Relaxed structures: Fm-3m Pt(111) on R-3 Te4O9(0001)

12 cells of Pt(111) on 1 of Te4O9(0001), with [11-2] along [11-20]; the film is strained by −3.5% and −3.5% in the plane and +4.9% along its normal. The learned potential PET-MAD placed the film on the substrate, for up to three pairs of terminations. DFT then relaxed up to 6 Å on each side of the interface, with the rest of the substrate held and the rest of the film rigid, and the same atoms of each slab alone.

The interface (O72Pt72Te32), relaxed in r2SCAN+rVV10:
176
Lattice="9.2981 0 0 -4.649 8.0524 0 0 0 44.8" pbc="T T F"
O 1.53 0.21 6.527
O 8.354 1.224 6.531
O 4.066 6.623 6.529
Te 3.478 0.423 6.804
Te 7.194 2.804 6.807
Te 3.279 4.831 6.805
O -0.548 3.93 6.935
O 1.523 5.611 6.931
O -0.976 6.564 6.934
O 5.541 0.715 7.32
O 2.498 2.897 7.315
O 5.911 4.444 7.32
Te 0.001 0.003 7.65
Te 0.001 5.372 8.141
O 3.242 0.77 8.664
O 7.009 2.426 8.668
O 3.695 4.864 8.664
O 0.484 1.473 8.854
O -3.614 6.903 8.852
O 3.138 7.741 8.858
Te 6.106 0.572 9.136
Te 2.091 2.484 9.134
Te 5.755 5.006 9.137
O 0.901 4.12 9.272
O -1.53 5.22 9.275
O 0.635 6.774 9.276
O 4.01 1.288 11.42
O 6.178 2.829 11.42
O 3.759 3.936 11.42
Te -1.124 3.078 11.587
Te 2.545 5.54 11.587
Te -1.421 7.487 11.587
O 1.516 0.257 11.792
O 8.317 1.185 11.792
O 4.113 6.611 11.792
O 0.93 3.285 12.09
O -2.269 5.605 12.09
O 1.339 7.215 12.09
Te 4.649 2.684 12.537
Te 0 0 12.974
O -1.339 3.522 13.42
O 2.269 5.132 13.42
O -0.93 7.451 13.42
O 5.63 1.499 13.718
O 3.132 2.427 13.718
O 5.185 4.126 13.718
Te 1.421 3.25 13.924
Te -2.545 5.197 13.924
Te 1.124 7.658 13.924
O 0.639 1.396 14.09
O -3.759 6.801 14.09
O 3.12 7.908 14.09
O -0.639 3.972 16.233
O 1.529 5.513 16.233
O -0.89 6.62 16.233
Te 2.545 0.172 16.399
Te 7.877 2.118 16.399
Te 3.525 5.762 16.399
O 4.113 1.242 16.605
O 6.165 2.941 16.605
O 3.668 3.869 16.605
O 7.029 0.236 16.903
O 1.339 1.847 16.903
O 5.579 5.969 16.903
Te 0 5.368 17.349
Te 4.649 2.684 17.786
O -0.93 2.083 18.233
O 3.31 6.206 18.233
O -2.38 7.816 18.233
O 0.981 4.183 18.531
O -1.517 5.111 18.531
O 0.536 6.81 18.531
Te 1.124 2.29 18.736
Te -3.228 5.934 18.736
Te 2.104 7.881 18.736
O 5.539 1.433 18.903
O 3.12 2.539 18.903
O 5.288 4.08 18.903
O 1.531 0.095 21.076
O 8.443 1.288 21.074
O 3.955 6.679 21.073
Te 3.525 0.366 21.157
Te 7.215 2.882 21.157
Te 3.193 4.819 21.157
O -0.509 3.92 21.451
O 1.506 5.661 21.451
O -1.01 6.536 21.451
O 5.574 0.568 21.648
O 6.016 4.556 21.65
O 2.342 2.943 21.65
Te 9.291 0.004 22.218
Te -0.004 5.373 22.652
O 3.348 0.862 22.999
O 6.872 2.48 22.998
O 3.712 4.722 22.997
Te 5.984 0.674 23.53
O 0.65 1.415 23.47
Te 2.224 2.533 23.532
Te 5.719 4.862 23.533
O -3.77 6.786 23.478
O 3.094 7.926 23.472
O 0.922 4.109 23.787
O -1.563 5.206 23.789
O 0.631 6.808 23.783
Pt 0.736 1.334 26.131
Pt 5.429 1.341 26.055
Pt -1.544 2.684 26.13
Pt 3.073 2.685 26.055
Pt 0.764 4.046 26.137
Pt 5.412 4.041 26.055
Pt -1.55 5.367 26.136
Pt 3.084 5.382 26.132
Pt -3.882 6.747 26.134
Pt 0.756 6.705 26.136
Pt 3.112 8.037 26.132
Pt -1.564 8.051 26.133
Pt 3.093 0.019 28.7
Pt 7.736 0.012 28.698
Pt 0.769 1.359 28.692
Pt 5.409 1.36 28.663
Pt 3.094 2.699 28.664
Pt 7.734 2.7 28.698
Pt 0.756 4.041 28.679
Pt 5.413 4.035 28.658
Pt -1.564 5.384 28.677
Pt 3.088 5.38 28.701
Pt 0.763 6.725 28.673
Pt 5.417 6.716 28.696
Pt 1.95 0.724 31.087
Pt 6.594 0.727 31.083
Pt -0.376 2.069 31.081
Pt 4.274 2.068 31.071
Pt 1.95 3.408 31.079
Pt 6.596 3.41 31.078
Pt 4.273 4.748 31.082
Pt -0.374 4.753 31.074
Pt -2.699 6.091 31.085
Pt 1.947 6.092 31.081
Pt -0.375 7.434 31.083
Pt 4.273 7.436 31.078
Pt 3.244 0.285 33.468
Pt 7.893 0.285 33.468
Pt 0.92 1.627 33.468
Pt 5.569 1.627 33.468
Pt -1.405 2.969 33.468
Pt 3.244 2.969 33.468
Pt 0.92 4.311 33.468
Pt 5.569 4.311 33.468
Pt -1.405 5.653 33.468
Pt 3.244 5.653 33.468
Pt -3.73 6.995 33.468
Pt 0.92 6.995 33.468
Pt 0.143 0.28 35.835
Pt 4.792 0.28 35.835
Pt 2.468 1.622 35.835
Pt 7.117 1.622 35.835
Pt 0.143 2.964 35.835
Pt 4.792 2.964 35.835
Pt -2.181 4.306 35.835
Pt 2.468 4.306 35.835
Pt 0.143 5.648 35.835
Pt 4.792 5.648 35.835
Pt -2.181 6.99 35.835
Pt 2.468 6.99 35.835
Pt 1.689 0.281 38.251
Pt 6.338 0.281 38.251
Pt -0.636 1.623 38.251
Pt 4.013 1.623 38.251
Pt 1.689 2.965 38.251
Pt 6.338 2.965 38.251
Pt -0.636 4.307 38.251
Pt 4.013 4.307 38.251
Pt -2.96 5.649 38.251
Pt 1.689 5.649 38.251
Pt -0.636 6.991 38.251
Pt 4.013 6.991 38.251

The strained slab of Fm-3m Pt(111) alone (Pt72), relaxed in r2SCAN+rVV10:
72
Lattice="9.2981 0 0 -4.649 8.0524 0 0 0 25.6" pbc="T T F"
Pt 3.849 1.532 6.85
Pt 6.174 2.874 6.85
Pt 3.849 4.216 6.85
Pt -3.124 5.558 6.85
Pt 1.525 0.189 6.85
Pt 6.174 0.189 6.85
Pt -0.8 1.532 6.85
Pt 1.525 2.873 6.85
Pt -0.8 4.216 6.85
Pt 1.525 5.558 6.85
Pt -0.8 6.9 6.85
Pt 3.849 6.9 6.85
Pt 3.491 0.194 9.257
Pt 8.14 0.194 9.257
Pt 1.166 1.536 9.257
Pt 5.815 1.536 9.257
Pt -1.158 2.878 9.257
Pt 3.491 2.878 9.257
Pt 1.166 4.22 9.257
Pt 5.815 4.22 9.257
Pt -1.158 5.562 9.257
Pt 3.491 5.562 9.257
Pt -3.483 6.904 9.257
Pt 1.166 6.904 9.257
Pt 1.054 0.204 11.632
Pt 5.704 0.204 11.632
Pt 3.379 1.546 11.632
Pt 8.028 1.546 11.632
Pt 1.055 2.888 11.632
Pt 5.704 2.888 11.632
Pt -1.27 4.23 11.632
Pt 3.379 4.23 11.632
Pt 1.054 5.572 11.632
Pt 5.704 5.572 11.632
Pt -1.27 6.914 11.632
Pt 3.379 6.914 11.632
Pt 3.189 0.205 14.016
Pt 7.838 0.205 14.016
Pt 0.864 1.547 14.016
Pt 5.513 1.547 14.016
Pt -1.46 2.889 14.016
Pt 3.189 2.889 14.016
Pt 0.864 4.231 14.016
Pt 5.514 4.231 14.016
Pt -1.46 5.573 14.016
Pt 3.189 5.573 14.016
Pt -3.785 6.915 14.016
Pt 0.864 6.915 14.016
Pt 0.088 0.2 16.384
Pt 4.737 0.2 16.384
Pt 2.413 1.542 16.384
Pt 7.062 1.542 16.384
Pt 0.088 2.884 16.384
Pt 4.737 2.884 16.384
Pt -2.236 4.226 16.384
Pt 2.413 4.226 16.384
Pt 0.088 5.568 16.384
Pt 4.737 5.568 16.384
Pt -2.237 6.91 16.384
Pt 2.413 6.91 16.384
Pt 1.634 0.201 18.799
Pt 6.283 0.201 18.799
Pt -0.691 1.543 18.799
Pt 3.958 1.543 18.799
Pt 1.634 2.885 18.799
Pt 6.283 2.885 18.799
Pt -0.691 4.227 18.799
Pt 3.958 4.227 18.799
Pt -3.015 5.569 18.799
Pt 1.634 5.569 18.799
Pt -0.691 6.911 18.799
Pt 3.958 6.911 18.799
